Relaxed crystal structures

DyMgPb (I4/mmm), relaxed in r2SCAN:
{"group": "I4/mmm", "cell": {"a": 4.426, "c": 15.983}, "sites": [["Dy", "4e", 0, 0, 0.335], ["Mg", "4c", 0, 0.5, 0], ["Pb", "4e", 0, 0, 0.1376]]}

NaDyPb2 (P4/mmm), relaxed in r2SCAN:
{"group": "P4/mmm", "cell": {"a": 3.48, "c": 9.363}, "sites": [["Dy", "1a", 0, 0, 0], ["Na", "1b", 0, 0, 0.5], ["Pb", "2h", 0.5, 0.5, 0.244]]}

NaDyPb2 (Fm-3m), relaxed in r2SCAN:
{"group": "Fm-3m", "cell": {"a": 7.634}, "sites": [["Dy", "4a", 0, 0, 0], ["Na", "4b", 0.5, 0.5, 0.5], ["Pb", "8c", 0.25, 0.25, 0.25]]}

NaDyPb2 (P4/mmm), relaxed in r2SCAN:
{"group": "P4/mmm", "cell": {"a": 4.937, "c": 4.433}, "sites": [["Dy", "1a", 0, 0, 0], ["Na", "1c", 0.5, 0.5, 0], ["Pb", "2e", 0, 0.5, 0.5]]}

NaDyPb2 (I4/mmm), relaxed in r2SCAN:
{"group": "I4/mmm", "cell": {"a": 4.895, "c": 9.093}, "sites": [["Dy", "2a", 0, 0, 0], ["Na", "2b", 0, 0, 0.5], ["Pb", "4d", 0, 0.5, 0.25]]}

NaDyPb2 (P4/mmm), relaxed in r2SCAN:
{"group": "P4/mmm", "cell": {"a": 3.5, "c": 18.358}, "sites": [["Dy", "2g", 0, 0, 0.1237], ["Na", "2g", 0, 0, 0.3703], ["Pb", "1c", 0.5, 0.5, 0], ["Pb", "2h", 0.5, 0.5, 0.2439], ["Pb", "1d", 0.5, 0.5, 0.5]]}

NaDyPb2 (I4/mmm), relaxed in r2SCAN:
{"group": "I4/mmm", "cell": {"a": 4.66, "c": 21.011}, "sites": [["Dy", "4e", 0, 0, 0.1047], ["Na", "4d", 0, 0.5, 0.25], ["Pb", "4c", 0, 0.5, 0], ["Pb", "4e", 0, 0, 0.3647]]}

DyTl3 (P4/mmm), relaxed in r2SCAN:
{"group": "P4/mmm", "cell": {"a": 3.993, "c": 6.961}, "sites": [["Dy", "1a", 0, 0, 0], ["Tl", "1b", 0, 0, 0.5], ["Tl", "2h", 0.5, 0.5, 0.2468]]}

DyHgPb (P-62m), relaxed in r2SCAN:
{"group": "P-62m", "cell": {"a": 7.963, "c": 4.358}, "sites": [["Dy", "3g", 0.6179, 0, 0.5], ["Pb", "3f", 0.2774, 0, 0], ["Hg", "2c", "1/3", "2/3", 0], ["Hg", "1b", 0, 0, 0.5]]}

SrDyTlPb (P4mm), relaxed in r2SCAN:
{"group": "P4mm", "cell": {"a": 3.651, "c": 8.993}, "sites": [["Dy", "1a", 0, 0, 0], ["Sr", "1a", 0, 0, 0.5069], ["Pb", "1b", 0.5, 0.5, 0.2361], ["Tl", "1b", 0.5, 0.5, 0.7685]]}

LiDyPb2 (P4/mmm), relaxed in r2SCAN:
{"group": "P4/mmm", "cell": {"a": 3.68, "c": 7.445}, "sites": [["Dy", "1a", 0, 0, 0], ["Li", "1b", 0, 0, 0.5], ["Pb", "2h", 0.5, 0.5, 0.274]]}

LiDyPb2 (P4/mmm), relaxed in PBEsol:
{"group": "P4/mmm", "cell": {"a": 4.738, "c": 4.363}, "sites": [["Dy", "1a", 0, 0, 0], ["Li", "1c", 0.5, 0.5, 0], ["Pb", "2e", 0, 0.5, 0.5]]}

NaDyPbSn (P4mm), relaxed in r2SCAN:
{"group": "P4mm", "cell": {"a": 3.437, "c": 9.311}, "sites": [["Dy", "1a", 0, 0, 0], ["Na", "1a", 0, 0, 0.5156], ["Pb", "1b", 0.5, 0.5, 0.2517], ["Sn", "1b", 0.5, 0.5, 0.7674]]}
